Relaxed structures from a DFT study of SiH3 adsorbed on Mo(110) precovered with 2.7 N(CH3)2 per nm²

They can include metastable forms and reference structures, such as a clean host or a free molecule. Learned potentials proposed many of the starting structures, and made any amorphous part.

A slab (C6H21Mo64N3Si), relaxed in rev-vdW-DF2 with the first 32 atoms held:
95
Lattice="10.9074 0 0 -3.6358 10.2836 0 0 0 22.5" pbc="T T F"
Mo 0 0 6
Mo 2.727 0 6
Mo 5.454 0 6
Mo 8.181 0 6
Mo -0.909 2.571 6
Mo 1.818 2.571 6
Mo 4.545 2.571 6
Mo 7.272 2.571 6
Mo -1.818 5.142 6
Mo 0.909 5.142 6
Mo 3.636 5.142 6
Mo 6.363 5.142 6
Mo -2.727 7.713 6
Mo 0 7.713 6
Mo 2.727 7.713 6
Mo 5.454 7.713 6
Mo 0.909 1.285 8.226
Mo 3.636 1.285 8.226
Mo 6.363 1.285 8.226
Mo 9.089 1.285 8.226
Mo 0 3.856 8.226
Mo 2.727 3.856 8.226
Mo 5.454 3.856 8.226
Mo 8.181 3.856 8.226
Mo -0.909 6.427 8.226
Mo 1.818 6.427 8.226
Mo 4.545 6.427 8.226
Mo 7.272 6.427 8.226
Mo -1.818 8.998 8.226
Mo 0.909 8.998 8.226
Mo 3.636 8.998 8.226
Mo 6.363 8.998 8.226
Mo 4.561 2.583 10.428
Mo 0.919 5.142 10.438
Mo 8.17 7.703 10.438
Mo -0.904 10.274 10.428
Mo -0.912 2.579 10.477
Mo 1.816 2.581 10.472
Mo 7.252 2.574 10.463
Mo -1.81 5.123 10.474
Mo 3.65 5.139 10.47
Mo 6.361 5.141 10.486
Mo -0.019 7.72 10.463
Mo 2.727 7.725 10.488
Mo 5.438 7.735 10.462
Mo -3.631 10.277 10.461
Mo 1.818 10.268 10.5
Mo 4.552 10.277 10.456
Mo 7.28 6.461 12.549
Mo 9.098 1.239 12.572
Mo 0.877 1.282 12.637
Mo 3.661 1.331 12.641
Mo 6.367 1.344 12.572
Mo 2.658 3.862 12.561
Mo -0.877 6.437 12.554
Mo 1.789 6.404 12.564
Mo 6.299 8.999 12.605
Mo -0.025 3.787 12.71
Mo 5.529 3.888 12.685
Mo 8.212 3.917 12.701
Mo 4.497 6.374 12.699
Mo 3.634 8.906 12.719
Mo -1.818 8.972 12.662
Mo 0.944 9.051 12.739
N 4.981 5.098 14.45
Si 2.504 0.158 14.502
H 3.702 1.451 14.453
N -1.353 3.875 14.468
H -1.902 8.817 14.467
N 2.336 9.018 14.477
H 6.173 0.868 14.773
H 9.397 1.753 14.815
H 3.007 4.284 14.776
H -1.242 6.009 14.781
H 6.923 5.964 14.777
H 2.12 6.912 14.832
C 3.926 4.575 15.331
C -1.217 5.051 15.344
C 6.061 5.548 15.341
C 2.487 10.197 15.343
C 9.497 2.71 15.368
C 2.237 7.867 15.387
H 4.277 3.684 15.883
H 6.458 4.709 15.946
H -0.265 5.014 15.907
H 3.417 10.123 15.938
H 5.262 0.024 16.03
H 2.53 0.15 16
H -0.485 2.618 15.969
H 5.704 6.342 16.026
H 3.152 7.766 16.004
H 8.631 2.789 16.055
H 8.858 5.11 16.072
H 3.602 5.339 16.066
H 1.363 7.972 16.059

A slab (C6H21Mo64N3Si), relaxed in rev-vdW-DF2 with the first 32 atoms held:
95
Lattice="10.9074 0 0 -3.6358 10.2836 0 0 0 22.5" pbc="T T F"
Mo 0 0 6
Mo 2.727 0 6
Mo 5.454 0 6
Mo 8.181 0 6
Mo -0.909 2.571 6
Mo 1.818 2.571 6
Mo 4.545 2.571 6
Mo 7.272 2.571 6
Mo -1.818 5.142 6
Mo 0.909 5.142 6
Mo 3.636 5.142 6
Mo 6.363 5.142 6
Mo -2.727 7.713 6
Mo 0 7.713 6
Mo 2.727 7.713 6
Mo 5.454 7.713 6
Mo 0.909 1.285 8.226
Mo 3.636 1.285 8.226
Mo 6.363 1.285 8.226
Mo 9.089 1.285 8.226
Mo 0 3.856 8.226
Mo 2.727 3.856 8.226
Mo 5.454 3.856 8.226
Mo 8.181 3.856 8.226
Mo -0.909 6.427 8.226
Mo 1.818 6.427 8.226
Mo 4.545 6.427 8.226
Mo 7.272 6.427 8.226
Mo -1.818 8.998 8.226
Mo 0.909 8.998 8.226
Mo 3.636 8.998 8.226
Mo 6.363 8.998 8.226
Mo 1.812 2.597 10.448
Mo 0.917 5.142 10.447
Mo 5.431 7.719 10.432
Mo -3.627 10.279 10.436
Mo -0.913 2.581 10.498
Mo 4.551 2.567 10.452
Mo 7.247 2.574 10.453
Mo -1.812 5.129 10.464
Mo 3.652 5.132 10.471
Mo 6.36 5.135 10.483
Mo -0.015 7.718 10.452
Mo 2.734 7.721 10.486
Mo 8.164 7.721 10.46
Mo -0.901 10.281 10.47
Mo 1.826 10.269 10.476
Mo 4.554 10.276 10.473
Mo 7.302 6.463 12.548
Mo 3.651 1.285 12.577
Mo 6.341 1.347 12.58
Mo 9.038 1.282 12.556
Mo 2.683 3.833 12.563
Mo 1.794 6.396 12.551
Mo -0.893 6.451 12.569
Mo 0.917 1.28 12.662
Mo -0.032 3.798 12.706
Mo 5.533 3.893 12.699
Mo 8.21 3.933 12.703
Mo 4.497 6.377 12.683
Mo 3.627 8.902 12.711
Mo -1.726 8.978 12.654
Mo 6.314 9.003 12.672
Mo 0.943 9.063 12.719
N 4.953 5.106 14.449
H 0.708 1.368 14.48
N -1.377 3.939 14.473
N 2.296 9.031 14.469
H 6.186 9.161 14.508
Si -3.172 9.931 14.538
H 2.973 4.269 14.731
H 6.108 0.883 14.77
H 6.874 5.982 14.824
H -1.157 6.08 14.753
H 2.12 6.92 14.815
H 9.183 1.855 14.864
C 3.883 4.568 15.303
C -1.203 5.125 15.325
C 2.384 10.214 15.339
C 9.371 2.806 15.4
C 6.008 5.558 15.37
C 2.216 7.874 15.375
H 4.231 3.681 15.863
H -0.27 5.052 15.916
H 5.111 0.039 15.962
H -0.635 2.656 16.024
H 6.392 4.719 15.984
H 8.855 5.248 16.026
H 3.528 5.326 16.029
H 5.628 6.348 16.047
H 3.128 7.789 15.998
H 1.335 7.957 16.041
H -3.172 9.96 16.04
H 3.269 10.148 16.001
H 8.502 2.977 16.065

A slab (C6H21Mo64N3Si), relaxed in rev-vdW-DF2 with the first 32 atoms held:
95
Lattice="10.9074 0 0 -3.6358 10.2836 0 0 0 22.5" pbc="T T F"
Mo 0 0 6
Mo 2.727 0 6
Mo 5.454 0 6
Mo 8.181 0 6
Mo -0.909 2.571 6
Mo 1.818 2.571 6
Mo 4.545 2.571 6
Mo 7.272 2.571 6
Mo -1.818 5.142 6
Mo 0.909 5.142 6
Mo 3.636 5.142 6
Mo 6.363 5.142 6
Mo -2.727 7.713 6
Mo 0 7.713 6
Mo 2.727 7.713 6
Mo 5.454 7.713 6
Mo 0.909 1.285 8.226
Mo 3.636 1.285 8.226
Mo 6.363 1.285 8.226
Mo 9.089 1.285 8.226
Mo 0 3.856 8.226
Mo 2.727 3.856 8.226
Mo 5.454 3.856 8.226
Mo 8.181 3.856 8.226
Mo -0.909 6.427 8.226
Mo 1.818 6.427 8.226
Mo 4.545 6.427 8.226
Mo 7.272 6.427 8.226
Mo -1.818 8.998 8.226
Mo 0.909 8.998 8.226
Mo 3.636 8.998 8.226
Mo 6.363 8.998 8.226
Mo 8.191 0.034 10.413
Mo 0.897 5.127 10.435
Mo -2.729 7.723 10.441
Mo 2.725 7.715 10.448
Mo 2.739 0.007 10.493
Mo 5.435 0.001 10.491
Mo 10.899 0.012 10.472
Mo -0.905 2.571 10.481
Mo 1.846 2.566 10.464
Mo 4.54 2.579 10.462
Mo 7.283 2.552 10.457
Mo 3.62 5.145 10.461
Mo 6.37 5.146 10.488
Mo 9.07 5.144 10.467
Mo 0.013 7.696 10.459
Mo 5.469 7.72 10.464
Mo 0.032 3.876 12.547
Mo 6.421 1.28 12.585
Mo 2.749 3.805 12.608
Mo 5.422 3.828 12.569
Mo 1.779 6.439 12.637
Mo -0.919 6.461 12.563
Mo 6.37 8.94 12.568
Mo -1.823 8.963 12.558
Mo 3.636 9.028 12.575
Mo 0.873 1.224 12.699
Mo 3.549 1.254 12.719
Mo 9.088 1.361 12.688
Mo 8.241 3.901 12.694
Mo 4.592 6.396 12.683
Mo 7.249 6.376 12.721
Mo 0.965 9.05 12.757
N 10.409 1.216 14.446
N 4.101 0.067 14.48
N 7.787 5.14 14.473
H 1.942 6.273 14.471
H 4.484 6.396 14.519
Si 3.123 7.512 14.486
H 6.651 9.354 14.737
H 6.051 0.964 14.767
H -0.313 3.322 14.808
H 5.865 4.242 14.839
H -1.148 5.984 14.769
H -1.45 9.456 14.838
C 10.257 0.031 15.302
C 5.176 0.584 15.34
C 8.857 5.664 15.337
C -0.438 2.367 15.359
C 6.736 4.655 15.386
C -0.588 9.882 15.393
H 9.298 0.059 15.852
H 8.5 6.534 15.92
H 2.652 0.432 16.007
H 4.807 1.423 15.96
H 9.538 2.458 15.953
H 7.134 3.852 16.037
H -1.692 4.893 16.047
H 6.343 5.472 16.021
H 3.09 7.628 15.986
H 1.945 10.076 16
H -3.46 10.241 16.037
H 0.418 2.275 16.055
H -0.202 9.094 16.068

A slab (C6H21Mo64N3Si), relaxed in rev-vdW-DF2 with the first 32 atoms held:
95
Lattice="10.9074 0 0 -3.6358 10.2836 0 0 0 22.5" pbc="T T F"
Mo 0 0 6
Mo 2.727 0 6
Mo 5.454 0 6
Mo 8.181 0 6
Mo -0.909 2.571 6
Mo 1.818 2.571 6
Mo 4.545 2.571 6
Mo 7.272 2.571 6
Mo -1.818 5.142 6
Mo 0.909 5.142 6
Mo 3.636 5.142 6
Mo 6.363 5.142 6
Mo -2.727 7.713 6
Mo 0 7.713 6
Mo 2.727 7.713 6
Mo 5.454 7.713 6
Mo 0.909 1.285 8.226
Mo 3.636 1.285 8.226
Mo 6.363 1.285 8.226
Mo 9.089 1.285 8.226
Mo 0 3.856 8.226
Mo 2.727 3.856 8.226
Mo 5.454 3.856 8.226
Mo 8.181 3.856 8.226
Mo -0.909 6.427 8.226
Mo 1.818 6.427 8.226
Mo 4.545 6.427 8.226
Mo 7.272 6.427 8.226
Mo -1.818 8.998 8.226
Mo 0.909 8.998 8.226
Mo 3.636 8.998 8.226
Mo 6.363 8.998 8.226
Mo 1.84 2.58 10.449
Mo 4.568 2.581 10.409
Mo 0.913 5.133 10.438
Mo -1.82 5.151 10.439
Mo 8.167 7.689 10.431
Mo 2.737 0.009 10.454
Mo 5.452 0.014 10.463
Mo 7.278 2.573 10.483
Mo 9.993 2.569 10.487
Mo 3.638 5.148 10.485
Mo 6.363 5.147 10.481
Mo 0.01 7.72 10.487
Mo 2.719 7.719 10.494
Mo 5.451 7.73 10.451
Mo 4.548 10.276 10.46
Mo 7.267 10.278 10.479
Mo 3.665 1.254 12.602
Mo 6.317 1.299 12.574
Mo 0.008 3.897 12.574
Mo 2.695 3.873 12.563
Mo -0.913 6.384 12.568
Mo 7.289 6.408 12.557
Mo -1.846 8.944 12.622
Mo 3.678 8.98 12.578
Mo 6.33 9.039 12.603
Mo 0.868 1.335 12.681
Mo 9.125 1.322 12.723
Mo 8.138 3.81 12.697
Mo 5.473 3.88 12.676
Mo 4.521 6.391 12.689
Mo 1.838 6.485 12.703
Mo 0.869 8.968 12.747
N 4.999 5.128 14.444
Si 2.361 0.289 14.489
H 0.808 1.128 14.506
N 8.577 2.562 14.472
N 1.388 7.704 14.486
H -2.048 9.04 14.453
H 6.598 1.727 14.759
H 3.015 4.345 14.778
H 6.987 5.913 14.759
H -0.567 6.87 14.83
H 3.363 8.517 14.793
H -0.401 3.437 14.853
C 7.502 2.04 15.33
C 3.929 4.65 15.334
C 6.077 5.607 15.324
C 9.627 3.033 15.393
C 0.321 7.232 15.386
C 2.454 8.217 15.36
H 7.852 1.167 15.913
H 4.268 3.778 15.925
H 5.743 6.476 15.923
H 2.102 9.095 15.935
H 2.456 0.269 15.991
H 10.007 2.209 16.027
H 7.14 2.812 16.039
H 9.234 3.837 16.046
H 6.417 4.813 16.018
H 3.6 5.444 16.034
H 0.687 6.4 16.018
H -0.042 8.046 16.044
H 2.796 7.444 16.077

A slab (C6H21Mo64N3Si), relaxed in rev-vdW-DF2 with the first 32 atoms held:
95
Lattice="10.9074 0 0 -3.6358 10.2836 0 0 0 22.5" pbc="T T F"
Mo 0 0 6
Mo 2.727 0 6
Mo 5.454 0 6
Mo 8.181 0 6
Mo -0.909 2.571 6
Mo 1.818 2.571 6
Mo 4.545 2.571 6
Mo 7.272 2.571 6
Mo -1.818 5.142 6
Mo 0.909 5.142 6
Mo 3.636 5.142 6
Mo 6.363 5.142 6
Mo -2.727 7.713 6
Mo 0 7.713 6
Mo 2.727 7.713 6
Mo 5.454 7.713 6
Mo 0.909 1.285 8.226
Mo 3.636 1.285 8.226
Mo 6.363 1.285 8.226
Mo 9.089 1.285 8.226
Mo 0 3.856 8.226
Mo 2.727 3.856 8.226
Mo 5.454 3.856 8.226
Mo 8.181 3.856 8.226
Mo -0.909 6.427 8.226
Mo 1.818 6.427 8.226
Mo 4.545 6.427 8.226
Mo 7.272 6.427 8.226
Mo -1.818 8.998 8.226
Mo 0.909 8.998 8.226
Mo 3.636 8.998 8.226
Mo 6.363 8.998 8.226
Mo 1.806 2.599 10.441
Mo 5.431 7.709 10.444
Mo -3.63 10.27 10.436
Mo 2.733 0 10.469
Mo -0.91 2.583 10.497
Mo 4.536 2.587 10.469
Mo 7.255 2.585 10.456
Mo -1.811 5.127 10.474
Mo 0.923 5.129 10.466
Mo 3.65 5.128 10.47
Mo 6.382 5.126 10.465
Mo -0.018 7.716 10.454
Mo 2.719 7.729 10.47
Mo 8.167 7.717 10.458
Mo 1.826 10.268 10.462
Mo 4.565 10.277 10.465
Mo 3.639 1.265 12.547
Mo 0.906 1.289 12.648
Mo 6.372 1.312 12.556
Mo 9.046 1.288 12.554
Mo 1.809 6.405 12.551
Mo 4.559 6.438 12.554
Mo 7.289 6.434 12.578
Mo -0.912 6.451 12.577
Mo 0.002 3.8 12.726
Mo 5.462 3.797 12.707
Mo 2.723 3.914 12.693
Mo 8.178 3.937 12.716
Mo 3.615 8.938 12.7
Mo -1.736 8.96 12.654
Mo 6.33 8.999 12.674
Mo 0.942 9.061 12.712
N 4.085 3.862 14.44
H 0.708 1.351 14.479
N 9.519 3.92 14.466
N 2.287 9.016 14.463
H 6.17 9.243 14.502
Si -3.144 9.925 14.54
H 6.162 0.851 14.784
H 3.864 1.747 14.785
H 9.188 1.829 14.846
H 4.314 5.984 14.762
H -1.141 6.058 14.759
H 2.04 6.905 14.8
C 3.966 2.704 15.338
C 4.197 5.031 15.323
C -1.295 5.111 15.326
C 2.414 10.183 15.348
C 9.352 2.783 15.387
C 2.17 7.856 15.359
H 8.681 5.262 15.907
H 5.156 0.016 15.991
H -0.666 2.64 16.029
H 4.859 2.603 15.985
H 3.069 2.798 15.98
H 8.465 2.941 16.031
H 5.082 4.94 15.981
H -0.443 5.021 16.028
H 3.294 5.148 15.954
H 3.075 7.739 15.988
H 1.288 7.963 16.02
H -3.144 9.951 16.043
H 3.308 10.086 15.995
